Relaxed structures: Fm-3m CaS(100) on I4/mmm Rb2HgO2(001)

1 cell of CaS(100) on 1 of Rb2HgO2(001), with [01-1] along [010]; the film is strained by +1.7% and +1.7% in the plane and −0.4% along its normal. The learned potential PET-MAD placed the film on the substrate, for up to three pairs of terminations. DFT then relaxed up to 6 Å on each side of the interface, with the rest of the substrate held and the rest of the film rigid, and the same atoms of each slab alone.

The interface (7 Ca, 3 Hg, 6 O, 6 Rb and 7 S atoms), relaxed in r2SCAN+rVV10:
29
Lattice="4.0872 0 0 0 4.0872 0 0 0 51.84" pbc="T T F"
Rb 2.05 2.052 6.731
O 0.009 0.011 7.232
Hg 0.004 0.006 9.202
O 0 0 11.171
Rb 2.044 2.044 11.573
Rb 0 0 13.931
O 2.044 2.044 14.334
Hg 2.044 2.044 16.318
O 2.044 2.044 18.302
Rb 0 0 18.704
Rb 2.044 2.044 21.063
O 0 0 21.474
Hg 0.001 4.083 23.442
Rb 2.044 2.037 25.301
O 0.001 4.08 25.415
Ca 0.001 4.078 28.107
S 2.044 2.034 28.246
Ca 2.044 2.034 31.011
S 0.001 4.077 30.973
S 2.044 2.033 33.814
Ca 0.001 4.077 33.814
Ca 2.044 2.033 36.645
S 0.001 4.077 36.645
S 2.044 2.033 39.477
Ca 0.001 4.077 39.477
Ca 2.047 2.033 42.32
S 0 4.076 42.285
S 2.046 2.031 45.142
Ca 0.003 4.074 45.06

The strained slab of Fm-3m CaS(100) alone (7 Ca and 7 S atoms), relaxed in r2SCAN+rVV10:
14
Lattice="4.0872 0 0 0 4.0872 0 0 0 30.24" pbc="T T F"
S 2.045 2.035 6.624
Ca 0.002 4.079 6.707
Ca 2.044 2.036 9.446
S 4.087 4.08 9.478
S 2.044 2.037 12.288
Ca 0 4.08 12.288
Ca 2.044 2.037 15.12
S 0 4.08 15.12
S 2.044 2.037 17.951
Ca 0 4.08 17.951
Ca 2.046 2.037 20.794
S 4.087 4.08 20.76
Ca 0.003 4.078 23.534
S 2.046 2.035 23.616
